Relaxed surfaces of MgZn2O3 (P61)

Miller indices refer to the conventional cell with roughly a = 5.6 Å, c = 15.6 Å. A slab's termination, or an adsorbate's site, needn't be the most stable one. Unless it was free, the lattice is the bulk crystal's, which may come from another functional.

A (11-20) slab (24 Mg, 72 O and 48 Zn atoms), relaxed in r2SCAN:
144
Lattice="9.7328 0 0 0 15.5437 0 0 0 23.7298" pbc="T T F"
O 1.623 4.488 7.211
O 4.893 4.648 7.237
O 8.116 4.551 7.2
O 4.835 9.65 7.221
O 1.623 9.741 7.205
O 8.104 9.865 7.219
O 4.867 14.943 7.202
O 8.112 14.811 7.252
O 1.616 15.01 7.251
Mg 1.623 2.625 7.387
Mg 4.867 7.791 7.357
Mg 8.091 12.945 7.373
Zn 8.122 2.745 7.53
Zn 4.886 2.819 7.528
Zn 1.604 7.926 7.509
Zn 8.119 8.035 7.525
Zn 4.854 13.134 7.545
Zn 1.644 13.184 7.534
Zn 3.206 5.139 8.028
Zn 0.02 5.157 7.974
Zn 6.402 10.317 8.03
Mg 3.251 10.352 8.012
Zn 6.522 15.51 7.995
Zn 3.272 0.002 8.067
O 9.731 1.925 8.135
O 3.275 1.982 8.128
Mg 6.542 5.197 8.066
O 3.229 7.129 8.119
O 9.706 7.147 8.139
O 6.521 7.153 8.104
Zn 0.041 10.365 8.058
O 0.026 12.348 8.132
O 6.456 12.3 8.147
Mg 9.678 15.51 8.075
O 6.485 1.963 8.16
O 3.233 12.317 8.161
Zn 0.006 2.605 10.042
O 3.249 4.541 9.983
O 6.503 4.527 9.959
O 0.018 4.575 9.973
Zn 3.242 7.785 10.033
Zn 6.48 7.769 10.031
O 6.486 9.729 9.988
O 9.713 9.692 9.983
O 3.234 9.764 9.955
O 0 14.919 9.991
O 3.253 14.88 9.999
O 6.477 14.931 9.994
Zn 3.265 2.58 10.056
Mg 6.495 2.56 10.071
Mg 0.004 7.73 10.052
Mg 3.227 12.918 10.07
Zn 6.494 12.963 10.052
Zn 9.718 12.952 10.062
O 8.125 1.956 10.947
Zn 4.877 5.15 10.867
Mg 1.643 5.15 10.903
Zn 8.117 5.151 10.888
O 1.63 7.12 10.929
O 4.862 7.137 10.924
O 8.103 7.143 10.941
Zn 1.591 10.322 10.888
Zn 4.869 10.342 10.896
Mg 8.106 10.333 10.886
Zn 1.636 15.522 10.888
Mg 4.856 15.507 10.921
Zn 8.106 15.512 10.914
O 4.878 1.932 10.954
O 1.628 1.972 10.95
O 1.606 12.309 10.954
O 4.861 12.333 10.957
O 8.104 12.302 10.951
Zn 8.142 2.55 12.841
Mg 1.627 2.562 12.843
Zn 4.864 2.57 12.834
O 1.629 4.53 12.779
O 8.127 4.537 12.776
O 4.872 4.562 12.773
Zn 1.627 7.74 12.816
Mg 4.877 7.735 12.808
Zn 8.097 7.751 12.842
O 1.608 9.728 12.783
O 4.855 9.704 12.776
O 8.105 9.743 12.78
Zn 1.616 12.923 12.842
Mg 8.09 12.922 12.827
O 1.629 14.915 12.788
O 4.871 14.909 12.806
O 8.102 14.891 12.801
Zn 4.856 12.921 12.863
Zn 6.49 0.013 13.697
O 0.02 1.92 13.747
O 3.247 1.958 13.742
Mg 6.506 5.146 13.66
Zn 0.015 5.18 13.668
Zn 3.239 5.191 13.678
O 0 7.147 13.738
O 6.479 7.109 13.731
O 3.256 7.16 13.736
Mg 3.238 10.332 13.659
Zn 6.468 10.352 13.674
Zn 9.727 10.376 13.687
O 6.484 12.313 13.746
Zn 3.252 15.54 13.698
Mg 9.729 15.502 13.678
O 6.499 1.992 13.775
O 3.23 12.299 13.771
O 9.715 12.347 13.757
O 3.276 4.528 15.583
O 6.5 4.545 15.568
O 9.707 4.577 15.598
O 0.002 9.697 15.595
O 3.247 9.735 15.569
O 6.458 9.753 15.602
O 0.027 14.919 15.59
O 3.212 14.925 15.626
O 6.504 14.901 15.61
Zn 3.331 2.545 15.7
Mg 6.481 2.58 15.718
Zn 9.692 2.593 15.672
Mg 0.055 7.738 15.655
Zn 3.211 7.739 15.735
Zn 6.461 7.774 15.663
Zn 6.527 12.911 15.702
Mg 3.191 12.969 15.664
Zn 9.713 12.929 15.756
Zn 8.128 0.154 16.22
Zn 1.613 0.264 16.205
Zn 4.879 5.362 16.184
Zn 8.089 5.413 16.196
Zn 1.611 10.517 16.2
Zn 4.847 10.591 16.202
Mg 8.11 10.397 16.343
Mg 4.866 0.019 16.373
Mg 1.642 5.173 16.357
O 4.898 1.878 16.508
O 8.11 1.969 16.525
O 1.628 2.093 16.511
O 1.62 7.039 16.478
O 4.866 7.171 16.528
O 8.117 7.238 16.479
O 1.617 12.323 16.53
O 8.11 12.259 16.519
O 4.84 12.42 16.493

A (10-10) slab (18 Mg, 54 O and 36 Zn atoms), relaxed in r2SCAN:
108
Lattice="5.6192 0 0 0 15.5437 0 0 0 27.3347" pbc="T T F"
O 1.857 1.96 7.181
O 3.757 4.622 7.223
O 1.868 7.194 7.18
O 3.756 9.666 7.163
O 1.852 12.251 7.2
O 3.78 14.887 7.176
Mg 3.678 7.797 7.299
Mg 2.011 10.38 7.28
Zn 2.092 0.123 7.414
Zn 3.529 2.776 7.403
Zn 2.035 5.353 7.449
Zn 3.511 13.049 7.407
Zn 4.724 0.004 8.735
Zn 4.664 10.338 8.717
Mg 0.889 12.93 8.727
O 4.653 1.995 8.797
Zn 0.916 2.562 8.771
O 0.957 4.542 8.822
Mg 4.731 5.166 8.817
O 4.696 7.123 8.798
Zn 0.932 7.788 8.785
O 0.937 9.762 8.781
O 4.66 12.323 8.799
O 0.958 14.907 8.797
O 1.865 1.946 10.424
O 3.776 4.53 10.426
O 1.879 7.141 10.418
Zn 3.747 7.774 10.414
O 3.742 9.751 10.404
Zn 1.874 10.384 10.419
O 1.843 12.375 10.395
Zn 3.737 12.96 10.429
O 3.753 14.956 10.408
Mg 1.861 15.515 10.444
Mg 3.734 2.557 10.462
Zn 1.912 5.161 10.457
Zn 0.938 2.576 12.044
Zn 4.688 5.177 12.05
O 4.699 7.167 12.035
Mg 0.956 7.761 12.034
O 0.927 9.73 12.021
Mg 4.685 10.352 12.011
O 4.66 12.32 12.042
Zn 0.91 12.939 12.04
O 4.684 1.964 12.064
O 0.952 4.569 12.066
O 0.933 14.923 12.06
Zn 4.676 15.523 12.061
O 3.748 9.762 13.645
Zn 1.858 10.348 13.641
Mg 3.726 12.938 13.649
Zn 1.875 0.001 13.675
O 1.871 1.991 13.69
Zn 3.761 2.576 13.694
O 3.759 4.561 13.675
Mg 1.894 5.166 13.686
O 1.879 7.135 13.651
Zn 3.744 7.773 13.659
O 1.86 12.333 13.66
O 3.74 14.907 13.684
O 4.692 1.958 15.314
Mg 0.935 2.58 15.323
O 0.96 4.549 15.292
Zn 4.709 5.167 15.295
O 4.686 7.151 15.275
Zn 0.944 7.751 15.274
O 0.935 9.736 15.271
Zn 4.681 10.348 15.291
O 4.667 12.341 15.269
Zn 0.931 12.949 15.285
O 0.921 14.939 15.299
Mg 4.664 15.533 15.3
Zn 1.872 0.003 16.921
O 1.878 1.979 16.931
Zn 3.745 2.612 16.916
O 3.776 4.603 16.94
Zn 1.882 5.189 16.905
O 1.866 7.184 16.926
Mg 3.758 7.743 16.891
O 3.754 9.718 16.911
Mg 1.885 10.329 16.873
O 1.843 12.301 16.909
Zn 3.707 12.933 16.877
O 3.74 14.913 16.917
Zn 4.687 0.017 18.55
O 0.959 4.551 18.536
O 4.661 7.135 18.538
O 0.967 9.767 18.537
O 4.663 12.314 18.512
Mg 0.888 12.938 18.517
O 0.923 14.895 18.537
O 4.682 1.99 18.553
Zn 0.955 2.566 18.617
Mg 4.73 5.158 18.608
Zn 0.895 7.776 18.599
Zn 4.703 10.333 18.563
Zn 2.108 5.277 19.928
Zn 3.527 7.895 19.921
Zn 2.09 10.548 19.932
Zn 3.584 13.125 19.885
Mg 1.941 0.026 20.035
Mg 3.609 2.609 20.055
O 3.767 4.48 20.134
O 1.863 12.394 20.111
O 1.863 1.894 20.171
O 1.84 7.115 20.158
O 3.762 9.732 20.154
O 3.751 14.966 20.155

A (11-21) slab (24 Mg, 72 O and 48 Zn atoms), relaxed in r2SCAN with the first 60 atoms held:
144
Lattice="9.7328 0 0 4.8664 15.7955 0 0 0 25.8601" pbc="T T F"
O 4.85 9.413 10.844
O 11.347 9.43 10.849
O 8.102 9.451 10.845
Zn 9.748 4.765 10.942
Zn 3.242 4.775 10.958
Mg 6.507 4.76 10.961
O 3.25 6.736 11.303
O 6.485 6.7 11.293
O 9.731 6.716 11.304
Zn 4.851 12.573 11.439
Mg 8.092 12.574 11.419
Zn 11.357 12.588 11.427
O 4.868 14.527 11.782
O 8.115 14.508 11.787
O 11.35 14.545 11.79
Mg 3.236 9.861 11.865
Zn 6.465 9.861 11.877
Zn 9.73 9.872 11.888
O 6.482 11.812 12.24
O 9.719 11.831 12.24
O 12.965 11.793 12.243
Zn 3.267 1.879 12.347
Zn 9.735 1.893 12.341
Mg 6.497 1.874 12.359
O 3.251 3.833 12.69
O 6.501 3.816 12.681
O 9.747 3.851 12.697
Zn 6.493 14.971 12.806
Mg 9.722 14.954 12.818
Zn 12.985 14.955 12.825
O 1.631 1.133 13.17
O 4.883 1.097 13.158
O 8.119 1.115 13.159
Zn 6.481 6.982 13.242
Mg 9.743 6.979 13.248
Zn 3.24 6.991 13.266
O 6.48 8.931 13.614
O 9.717 8.914 13.609
O 3.236 8.951 13.609
Mg 1.641 4.26 13.726
Zn 4.882 4.265 13.707
Zn 8.109 4.275 13.723
O 4.865 6.216 14.069
O 8.116 6.236 14.068
O 11.351 6.2 14.058
Zn 6.49 12.088 14.192
Zn 9.718 12.074 14.203
Mg 12.958 12.075 14.184
O 9.734 14.027 14.547
Mg 8.102 9.362 14.629
Zn 11.332 9.362 14.642
O 6.483 14.046 14.555
O 12.981 14.008 14.552
Zn 4.864 9.373 14.652
O 4.852 11.332 15.005
O 8.098 11.293 15.008
O 11.348 11.312 15.005
Mg 1.631 1.375 15.123
Zn 4.869 1.393 15.106
Zn 8.134 1.379 15.111
O 9.715 5.654 7.121
O 3.012 3.849 7.829
Mg 9.746 7.616 7.787
Mg 11.319 5.174 8.057
Zn 6.399 7.996 8.093
Zn 3.253 8.185 8.106
O 9.728 9.517 8.127
O 6.474 9.826 8.126
O 3.252 10.014 8.128
Zn 4.269 5.121 8.313
Zn 8.424 5.243 8.326
O 4.786 6.979 8.484
O 11.536 7.085 8.543
O 7.97 7.118 8.637
Mg 12.974 13.1 8.846
Mg 8.168 10.239 8.983
Zn 11.236 10.271 8.987
Zn 6.549 13.171 8.978
Zn 9.728 13.208 9.017
O 6.54 15.012 9.047
Zn 4.906 10.379 9.066
O 13.043 14.964 9.101
O 9.763 15.055 9.073
Mg 1.908 2.598 9.363
O 8.145 12.207 9.429
O 4.897 12.318 9.436
O 11.336 12.253 9.415
Zn 4.908 2.405 9.814
Zn 8.255 2.311 9.894
O 8.069 4.232 9.86
O 1.569 4.415 9.942
O 4.922 4.313 9.973
Zn 11.424 15.421 9.964
Mg 4.931 15.481 9.992
Zn 8.13 15.475 10.006
O 9.969 1.678 10.227
O 3.281 1.647 10.351
O 6.555 1.636 10.365
Mg 4.873 7.468 10.543
Zn 11.343 7.493 10.501
Zn 8.109 7.532 10.586
O 8.118 3.284 15.262
O 1.6 3.291 15.502
O 4.935 3.319 15.538
Mg 4.85 14.47 15.532
Zn 8.121 14.486 15.543
Zn 11.366 14.505 15.551
O 3.256 0.632 15.892
O 6.5 0.631 15.936
O 9.746 0.583 15.89
Mg 4.953 6.406 16.077
Zn 8.122 6.367 16.137
Zn 11.295 6.375 16.107
Zn 3.238 4.01 16.201
O 4.881 8.367 16.383
O 8.128 8.384 16.359
O 11.319 8.381 16.394
Mg 6.731 3.727 16.56
Zn 9.517 3.705 16.592
O 6.519 5.599 16.757
O 9.731 5.57 16.788
O 3.267 5.773 16.765
Zn 11.366 11.533 17.039
Mg 8.078 11.678 17.032
Zn 6.507 9.058 17.125
Zn 9.715 9.126 17.133
Zn 4.869 11.512 17.064
Mg 3.238 8.915 17.226
O 4.933 13.507 17.273
O 11.331 13.515 17.308
O 8.099 13.667 17.405
O 8.094 2.562 17.715
O 12.975 10.744 17.676
O 6.514 10.805 17.707
O 9.693 10.882 17.706
Zn 3.29 0.811 17.891
Zn 9.476 1.09 17.921
Mg 6.77 1.004 17.959
Zn 6.407 14.46 17.997
Zn 13.009 14.051 18.063
Mg 9.792 14.29 18.145
O 4.982 0.374 18.478
O 1.537 0.49 18.454
O 13.021 15.73 18.759

A (20-21) slab (30 Mg, 90 O and 60 Zn atoms), relaxed in r2SCAN with the first 72 atoms held:
180
Lattice="5.6192 0 0 2.8096 31.4659 0 0 0 26.05" pbc="T T F"
O 4.685 1.221 10.793
O 1.856 11.674 10.778
O 4.686 22.182 10.768
Zn 6.56 22.784 10.848
Zn 0.955 1.801 10.886
Zn 3.724 12.291 10.878
O 0.945 3.763 11.176
O 3.743 14.251 11.186
O 6.55 24.742 11.171
Mg 4.698 4.359 11.281
Zn 1.869 14.848 11.294
Zn 4.679 25.352 11.275
O 4.688 6.308 11.559
O 1.879 16.81 11.585
O 4.67 27.32 11.576
Zn 0.933 6.935 11.671
Zn 3.75 17.424 11.672
Zn 6.555 27.911 11.678
O 0.935 8.903 11.968
O 3.759 19.389 11.987
O 6.545 29.877 11.99
Zn 4.665 9.484 12.057
Zn 1.873 19.983 12.07
Mg 4.666 30.455 12.08
O 1.885 0.934 12.389
O 4.674 11.441 12.381
O 7.503 21.951 12.374
Mg 3.745 1.547 12.491
Mg 6.54 12.04 12.463
Mg 3.763 22.529 12.464
O 3.763 3.496 12.773
O 6.551 13.981 12.793
O 3.735 24.474 12.765
Zn 1.895 4.113 12.866
Zn 4.686 14.613 12.878
Mg 7.493 25.09 12.855
O 1.876 6.073 13.172
O 4.685 16.577 13.197
O 7.476 27.031 13.182
Zn 3.75 6.675 13.252
Zn 6.574 17.158 13.289
Zn 3.724 27.647 13.282
O 3.74 8.632 13.575
O 6.564 19.12 13.58
O 3.743 29.607 13.589
Zn 1.869 9.243 13.679
Mg 4.698 19.716 13.685
Zn 7.488 30.205 13.698
O 4.688 0.701 13.989
O 1.86 11.211 13.98
O 4.688 21.664 13.963
Zn 0.941 1.314 14.076
Zn 3.746 11.802 14.082
Zn 6.552 22.292 14.075
O 0.95 3.28 14.391
O 3.735 13.768 14.394
O 6.554 24.26 14.372
Zn 4.683 3.874 14.474
Mg 1.856 14.346 14.484
Zn 4.665 24.841 14.461
O 4.694 5.841 14.778
O 1.885 16.29 14.793
O 4.674 26.798 14.785
Mg 0.953 6.42 14.868
Mg 3.745 16.904 14.895
Mg 6.54 27.397 14.866
O 0.925 8.365 15.169
O 3.763 18.852 15.177
O 6.551 29.338 15.197
Mg 4.684 8.981 15.259
Zn 1.895 19.47 15.27
Zn 4.686 29.969 15.282
O 3.814 10.503 7.154
O 6.531 21.054 7.174
O 3.797 31.431 7.18
Mg 7.531 31.363 7.35
Zn 1.977 10.411 7.459
Zn 4.707 21.104 7.48
O 4.544 1.768 7.571
O 1.717 12.281 7.564
O 4.532 23.026 7.591
Mg 0.879 1.974 7.692
Mg 3.677 12.528 7.656
Mg 6.546 23.039 7.671
O 0.988 3.935 7.949
O 6.636 24.97 7.928
O 3.763 14.465 7.976
Mg 4.83 25.56 8.087
Zn 4.967 4.747 8.23
Zn 2.153 15.318 8.242
O 4.711 6.63 8.371
O 1.915 17.2 8.412
O 4.715 27.493 8.373
Zn 0.724 7.433 8.663
O 0.967 9.329 8.71
Zn 3.577 17.976 8.696
O 3.754 19.881 8.685
Zn 6.291 28.378 8.688
O 6.596 30.275 8.693
Zn 4.685 10.032 8.766
Mg 1.841 20.503 8.753
Zn 4.664 30.953 8.785
Zn 3.737 2.106 9.223
Zn 6.554 12.618 9.236
O 1.935 1.424 9.318
O 4.729 11.97 9.305
O 7.553 22.379 9.3
Zn 3.694 23.127 9.301
Zn 1.874 4.522 9.529
Zn 7.437 25.547 9.53
O 3.762 4.065 9.621
O 6.561 14.574 9.616
Mg 4.672 15.013 9.575
O 3.721 25.062 9.638
O 1.859 6.55 9.964
Mg 3.736 7.105 9.977
O 4.668 17.008 9.967
Mg 6.533 17.606 10.02
O 7.461 27.527 9.982
Mg 3.722 28.046 9.951
O 3.776 9.077 10.335
O 6.582 19.569 10.34
Mg 1.911 9.742 10.423
Zn 4.726 20.256 10.423
O 3.776 30.026 10.354
Zn 7.541 30.728 10.417
Zn 3.747 1.092 15.646
Zn 3.72 22.085 15.612
O 1.874 0.46 15.722
O 4.681 10.941 15.713
Zn 6.542 11.602 15.661
O 7.482 21.411 15.685
O 3.734 24.013 16.047
O 3.748 3.041 16.053
Mg 1.869 3.594 16.127
O 6.568 13.569 16.089
Zn 4.652 14.048 16.129
Zn 7.44 24.535 16.138
O 1.834 5.584 16.432
O 4.67 16.055 16.425
Zn 6.531 16.632 16.42
O 7.438 26.572 16.438
Zn 3.716 6.11 16.459
Zn 3.716 27.051 16.474
O 3.708 8.088 16.738
O 6.535 18.565 16.747
Zn 1.897 8.736 16.773
Zn 4.742 19.23 16.775
O 3.701 29.035 16.759
Mg 7.519 29.676 16.813
O 4.726 0.169 17.224
O 1.928 10.713 17.217
O 4.678 21.198 17.23
Mg 0.923 0.884 17.444
Mg 3.749 11.419 17.44
Mg 6.556 21.78 17.44
Zn 4.91 3.645 17.495
Zn 2.067 14.253 17.542
O 0.91 2.775 17.581
O 3.676 13.329 17.63
O 6.528 23.686 17.597
Mg 4.843 24.511 17.558
Zn 0.768 6.246 17.885
Zn 3.685 16.703 17.891
Zn 6.348 27.174 17.897
O 4.683 5.451 18.024
O 4.675 26.353 18.025
O 1.877 16.103 18.094
Zn 4.593 8.507 18.339
Zn 4.629 29.454 18.326
O 0.877 8.109 18.384
O 3.725 18.547 18.389
O 6.501 29.041 18.372
Mg 1.758 18.665 18.462
Zn 3.428 20.74 18.481
Zn 6.309 31.414 18.539
Zn 6.346 10.4 18.558
O 4.567 10.338 18.903
O 7.295 20.574 18.851
O 4.554 31.286 18.918
